Relaxed point defects in Ru4TeSe7 (Pm)

Each is one defect in a periodic cell, named by the atoms that it adds and removes. Nearby atoms may have rearranged, and its site needn't be the most stable one. Unless it was free, the lattice is the bulk crystal's, which may come from another functional.

Te in place of one Se atom (Ru16Se27Te5, charge +4), loosely relaxed in r2SCAN+rVV10:
48
Lattice="-9.8864 0 -0.0892 -4.9102 7.5734 5.9862 4.9102 7.5734 -5.9862" pbc="T T T"
Te 1.086 7.515 -3.812
Te -3.969 7.617 -3.807
Ru -7.441 5.392 -3.069
Ru -2.526 5.648 -3.026
Ru -7.411 9.474 -3.046
Ru -2.501 9.786 -3.008
Se -6.068 7.544 -2.262
Se -5.826 3.773 -2.227
Se -1.104 3.787 -2.207
Te -1.156 7.636 -2.224
Se -6.049 11.379 -2.235
Se -0.884 11.36 -2.191
Se -3.515 1.881 -0.762
Se -8.491 1.961 -0.812
Se -8.485 5.628 -0.817
Se -3.524 5.696 -0.767
Se -8.442 9.445 -0.795
Se -3.545 9.542 -0.763
Se -3.555 13.188 -0.781
Se -8.462 13.276 -0.812
Ru -5.003 7.574 -0.066
Ru -9.86 11.354 -0.075
Ru -4.918 3.787 -0.024
Ru -0.063 3.796 0.027
Ru -0.03 7.576 0.037
Ru -5.001 11.363 -0.007
Se -1.477 1.882 0.743
Se -6.393 1.951 0.711
Se -6.394 5.619 0.706
Se -6.425 9.445 0.71
Se -1.445 13.183 0.742
Se -6.435 13.267 0.694
Se -1.482 5.697 0.755
Se -1.433 9.526 0.778
Se -9.023 3.816 2.146
Se -3.827 3.779 2.217
Te -8.839 7.512 2.227
Te -3.921 7.615 2.227
Se -8.792 11.323 2.165
Se -4.054 11.363 2.2
Ru -12.354 5.686 2.933
Ru -12.333 9.735 2.95
Ru -7.426 5.401 2.969
Ru -7.404 9.453 2.995
Se -11.018 7.618 3.723
Se -6.038 7.535 3.766
Ru -9.909 7.572 5.904
Ru -4.973 7.574 5.962

Se in place of one Ru atom (Ru15Se29Te4, charge +2), loosely relaxed in r2SCAN+rVV10:
48
Lattice="-9.8864 0 -0.0892 -4.9102 7.5734 5.9862 4.9102 7.5734 -5.9862" pbc="T T T"
Te -3.942 7.574 -3.826
Te 0.994 7.554 -3.781
Ru -7.402 5.638 -3.076
Ru -7.417 9.49 -3.071
Ru -2.469 5.648 -3.038
Ru -2.464 9.488 -3.005
Se -1.04 3.79 -2.403
Se -5.927 3.781 -2.301
Se -6.037 7.576 -2.289
Se -5.955 11.355 -2.268
Se -1.106 7.563 -2.248
Se -0.99 11.352 -2.23
Se -8.373 1.762 -0.889
Se -8.371 5.801 -0.884
Se -3.536 1.907 -0.813
Se -3.535 5.668 -0.811
Se -8.448 9.487 -0.843
Se -3.506 9.462 -0.785
Se -8.457 13.226 -0.845
Se -3.512 13.246 -0.787
Ru -4.977 7.566 -0.087
Ru -9.877 11.354 -0.083
Ru -4.934 3.783 -0.035
Se -0.001 3.781 -0.026
Ru -0.029 7.594 -0.043
Ru -4.928 11.355 -0.033
Se -6.358 1.898 0.71
Se -6.355 5.65 0.713
Se -6.379 9.464 0.685
Se -1.428 9.477 0.737
Se -6.383 13.246 0.681
Se -1.436 13.223 0.736
Se -1.536 1.75 0.762
Se -1.531 5.806 0.77
Se -3.876 3.778 2.234
Te -8.842 7.567 2.166
Te -3.915 7.566 2.21
Se -8.821 11.361 2.16
Se -3.834 11.353 2.187
Se -8.76 3.776 2.322
Ru -12.33 5.631 2.922
Ru -12.31 9.499 2.902
Ru -7.372 5.623 2.972
Ru -7.388 9.515 2.953
Se -10.949 7.56 3.691
Se -6.023 7.562 3.735
Ru -4.947 7.538 5.937
Ru -9.894 7.569 5.899

Se in place of one Ru atom (Ru15Se29Te4, charge +4), loosely relaxed in r2SCAN+rVV10:
48
Lattice="-9.8864 0 -0.0892 -4.9102 7.5734 5.9862 4.9102 7.5734 -5.9862" pbc="T T T"
Te -3.947 7.578 -3.817
Te 0.989 7.552 -3.783
Ru -7.413 5.637 -3.055
Ru -2.47 5.646 -3.051
Ru -7.4 9.494 -3.095
Ru -2.464 9.49 -2.993
Se -1.051 3.791 -2.407
Se -5.932 3.777 -2.3
Se -6.034 7.578 -2.283
Se -1.103 7.561 -2.254
Se -5.928 11.363 -2.272
Se -0.979 11.356 -2.233
Se -8.364 1.741 -0.874
Se -8.368 5.835 -0.882
Se -8.442 9.491 -0.852
Se -3.545 1.914 -0.825
Se -3.535 5.662 -0.825
Se -3.49 9.456 -0.781
Se -8.456 13.225 -0.848
Se -3.502 13.242 -0.782
Ru -4.976 7.583 -0.081
Ru -9.875 11.354 -0.086
Ru -4.935 3.783 -0.036
Se -0.008 3.783 -0.029
Ru -0.028 7.551 -0.044
Ru -4.93 11.354 -0.033
Se -6.357 1.9 0.722
Se -6.346 5.648 0.726
Se -6.389 9.466 0.679
Se -1.426 9.479 0.741
Se -1.439 13.217 0.743
Se -6.397 13.254 0.678
Se -1.542 1.713 0.763
Se -1.538 5.827 0.757
Se -3.874 3.783 2.228
Te -8.849 7.558 2.174
Te -3.92 7.573 2.218
Se -3.861 11.347 2.195
Se -8.833 11.355 2.159
Se -8.751 3.774 2.32
Ru -12.321 5.627 2.904
Ru -12.314 9.501 2.919
Ru -7.391 9.511 2.947
Ru -7.368 5.626 2.977
Se -10.948 7.555 3.689
Se -6.02 7.573 3.731
Ru -9.889 7.549 5.893
Ru -4.948 7.582 5.937

Se in place of one Ru atom (Ru15Se29Te4, charge -2), loosely relaxed in r2SCAN+rVV10:
48
Lattice="-9.8864 0 -0.0892 -4.9102 7.5734 5.9862 4.9102 7.5734 -5.9862" pbc="T T T"
Ru 4.817 7.576 -5.978
Te 0.956 7.569 -3.784
Te -3.996 7.576 -3.748
Ru -2.476 5.583 -3.069
Ru -2.453 9.575 -3.057
Ru 2.415 5.632 -3.009
Ru 2.43 9.514 -2.997
Se -6.012 3.773 -2.282
Se -6.172 7.573 -2.29
Se -5.982 11.352 -2.279
Se -0.976 11.411 -2.256
Se -0.992 3.749 -2.245
Se -1.171 7.58 -2.24
Se -8.508 1.86 -0.861
Se -8.497 13.292 -0.869
Se -3.574 1.872 -0.812
Se -3.35 5.24 -0.834
Se -8.453 5.654 -0.817
Se -8.458 9.502 -0.819
Se -3.298 9.956 -0.812
Se -3.565 13.288 -0.802
Se -3.756 7.582 -0.538
Ru -9.861 3.756 -0.065
Ru -9.852 11.393 -0.076
Ru -4.994 3.722 -0.021
Ru -0.07 7.569 -0.045
Ru -4.977 11.436 0.001
Se -6.442 1.873 0.68
Se -6.329 5.732 0.743
Se -6.362 9.439 0.72
Se -6.436 13.263 0.682
Se -1.469 1.898 0.761
Se -1.369 5.602 0.766
Se -1.37 9.531 0.776
Se -1.458 13.237 0.762
Te -4.02 7.533 2.1
Te -8.849 7.568 2.146
Se -8.81 3.806 2.152
Se -3.894 3.785 2.219
Se -8.813 11.344 2.153
Se -3.9 11.356 2.229
Ru -7.416 5.631 2.967
Ru -2.449 5.636 2.968
Ru -7.426 9.522 2.97
Ru -2.463 9.478 2.978
Se -11 7.564 3.664
Se -6.093 7.575 3.829
Ru -9.939 7.57 5.88

Se in place of one Ru atom (Ru15Se29Te4, charge +3, atomic moments summing to 0.9 μB), loosely relaxed in r2SCAN+rVV10:
48
Lattice="-9.8864 0 -0.0892 -4.9102 7.5734 5.9862 4.9102 7.5734 -5.9862" pbc="T T T"
Te -3.942 7.573 -3.819
Te 0.988 7.558 -3.782
Ru -7.416 5.638 -3.068
Ru -7.409 9.492 -3.077
Ru -2.462 5.646 -3.045
Ru -2.464 9.489 -3.001
Se -1.044 3.788 -2.403
Se -5.932 3.783 -2.302
Se -6.037 7.573 -2.29
Se -5.941 11.36 -2.273
Se -1.105 7.563 -2.249
Se -0.984 11.351 -2.229
Se -8.37 1.749 -0.881
Se -8.371 5.821 -0.881
Se -3.538 1.912 -0.824
Se -3.536 5.664 -0.821
Se -8.447 9.485 -0.843
Se -3.5 9.458 -0.784
Se -8.457 13.227 -0.843
Se -3.506 13.246 -0.784
Ru -4.978 7.57 -0.088
Ru -9.874 11.354 -0.082
Ru -4.933 3.782 -0.038
Se -0.006 3.782 -0.026
Ru -0.033 7.568 -0.038
Ru -4.926 11.356 -0.037
Se -6.355 1.9 0.716
Se -6.35 5.647 0.719
Se -6.381 9.466 0.676
Se -1.429 9.48 0.741
Se -6.385 13.249 0.677
Se -1.438 13.22 0.74
Se -1.541 1.731 0.765
Se -1.538 5.817 0.768
Se -3.875 3.777 2.231
Te -8.842 7.563 2.172
Te -3.92 7.571 2.212
Se -3.849 11.348 2.19
Se -8.824 11.36 2.162
Se -8.752 3.777 2.323
Ru -12.332 5.63 2.915
Ru -12.314 9.499 2.913
Ru -7.385 9.513 2.945
Ru -7.365 5.624 2.976
Se -10.949 7.556 3.688
Se -6.02 7.568 3.734
Ru -9.89 7.564 5.893
Ru -4.949 7.564 5.94

Se in place of one Ru atom (Ru15Se29Te4, charge -1, atomic moments summing to 0.8 μB), loosely relaxed in r2SCAN+rVV10:
48
Lattice="-9.8864 0 -0.0892 -4.9102 7.5734 5.9862 4.9102 7.5734 -5.9862" pbc="T T T"
Te -4.006 7.574 -3.756
Te 0.961 7.572 -3.783
Ru -2.476 5.597 -3.063
Ru 2.425 5.639 -3.005
Ru 2.426 9.517 -2.995
Ru -2.465 9.56 -3.046
Se -5.993 3.78 -2.288
Se -0.987 3.754 -2.251
Se -6.173 7.58 -2.284
Se -5.984 11.356 -2.281
Se -0.984 11.402 -2.255
Se -1.158 7.578 -2.242
Se -8.492 1.87 -0.864
Se -8.49 13.284 -0.869
Se -3.564 1.872 -0.805
Se -3.345 5.232 -0.828
Se -8.454 5.655 -0.82
Se -8.456 9.5 -0.821
Se -3.313 9.938 -0.808
Se -3.558 13.287 -0.802
Se -3.796 7.566 -0.449
Ru -9.855 3.756 -0.07
Ru -9.853 11.393 -0.079
Ru -4.996 3.709 -0.024
Ru -0.064 7.565 -0.043
Ru -4.98 11.442 -0.006
Se -6.443 1.867 0.684
Se -6.386 5.672 0.721
Se -6.379 9.472 0.722
Se -1.458 13.242 0.75
Se -6.436 13.268 0.683
Se -1.468 1.896 0.751
Se -1.369 5.597 0.761
Se -1.37 9.535 0.766
Te -8.855 7.57 2.149
Te -3.965 7.562 2.135
Se -8.823 3.795 2.16
Se -3.904 3.783 2.219
Se -8.819 11.355 2.153
Se -3.896 11.365 2.225
Ru -7.422 5.626 2.958
Ru -2.451 5.632 2.964
Ru -7.423 9.525 2.965
Ru -2.451 9.499 2.973
Se -10.991 7.567 3.671
Se -6.098 7.58 3.791
Ru -9.93 7.572 5.885
Ru -4.99 7.571 5.96

One Ru vacancy (Ru31Se56Te8, charge -2), relaxed in r2SCAN+rVV10:
95
Lattice="9.8864 -7.5734 0.0892 -9.8864 -7.5734 -0.0892 -0.0661 -7.5734 -12.0616" pbc="T T T"
Ru -5.003 -18.928 -12.096
Ru -0.058 -18.932 -12.051
Ru -5.003 -11.364 -12.097
Ru -0.058 -11.36 -12.051
Se -6.439 -17.046 -11.356
Se -6.439 -13.246 -11.356
Se -1.489 -20.818 -11.3
Se -1.497 -17.052 -11.31
Se 3.445 -17.051 -11.275
Se -1.497 -13.24 -11.311
Se 3.445 -13.242 -11.274
Se -1.489 -9.474 -11.302
Se 1.019 -18.928 -9.791
Te -3.97 -15.146 -9.845
Te 0.972 -15.147 -9.81
Te 5.925 -15.147 -9.76
Se -3.927 -11.353 -9.84
Se 1.019 -11.363 -9.791
Se 5.959 -11.365 -9.75
Te 0.934 -7.572 -9.738
Ru -7.434 -13.19 -9.099
Ru -2.496 -9.5 -9.065
Ru -2.502 -17.083 -9.049
Ru 2.443 -17.077 -9.014
Ru -2.502 -13.208 -9.049
Ru 2.441 -13.215 -9.014
Ru 7.388 -13.219 -8.975
Ru 2.452 -9.528 -9.009
Se -1.027 -18.943 -8.268
Se -6.089 -15.146 -8.315
Se -1.141 -15.146 -8.267
Se -5.966 -11.35 -8.319
Se -1.027 -11.349 -8.267
Se 3.81 -15.145 -8.219
Se 3.92 -11.368 -8.229
Se -1.14 -7.572 -8.189
Se 1.397 -17.061 -6.786
Se -3.554 -13.24 -6.829
Se 1.396 -13.231 -6.785
Se -3.52 -9.488 -6.802
Se 1.439 -9.482 -6.769
Se 1.441 -5.662 -6.77
Se 6.368 -13.229 -6.711
Se 6.333 -9.479 -6.74
Ru -5.004 -15.146 -6.122
Ru -0.06 -15.146 -6.066
Ru -4.962 -11.357 -6.062
Ru 4.887 -15.145 -6.01
Ru -0.022 -11.354 -6.017
Ru 4.924 -11.361 -5.973
Ru -0.022 -3.791 -6.017
Se -6.419 -13.227 -5.351
Se -1.459 -17.056 -5.279
Se -1.46 -13.236 -5.278
Se -6.396 -9.474 -5.321
Se -1.477 -9.466 -5.271
Se 3.466 -9.491 -5.262
Se -1.475 -5.68 -5.271
Se 3.49 -13.244 -5.232
Te 0.951 -7.574 -3.929
Te 1.007 -15.146 -3.773
Se -3.904 -11.369 -3.803
Se 1.039 -11.349 -3.766
Te -3.922 -7.573 -3.814
Se 1.039 -3.797 -3.766
Se 5.984 -11.351 -3.713
Te 5.94 -7.573 -3.732
Ru -7.421 -9.514 -3.071
Ru -2.474 -13.216 -3.02
Ru 2.467 -13.206 -2.981
Ru -2.489 -9.535 -3.017
Ru 2.451 -9.49 -2.983
Ru 2.452 -5.656 -2.983
Ru -2.487 -5.611 -3.016
Ru 7.413 -9.502 -2.931
Se -5.955 -11.374 -2.286
Se -6.051 -7.574 -2.289
Se -1.078 -7.574 -2.277
Se -1.106 -15.146 -2.227
Se -1.007 -11.368 -2.24
Se 3.931 -11.344 -2.197
Se 3.809 -7.574 -2.207
Se -1.007 -3.777 -2.24
Se -3.523 -9.475 -0.796
Se 1.413 -9.47 -0.774
Se -3.523 -5.671 -0.796
Se 1.413 -5.675 -0.773
Se 1.427 -1.905 -0.75
Se 1.427 -13.24 -0.75
Se 6.365 -9.478 -0.71
Se 6.365 -5.666 -0.709
Ru -4.977 -7.573 -0.08
Ru -0.035 -7.573 -0.045
Ru 4.906 -7.573 0.006
Ru 9.856 -7.572 0.071
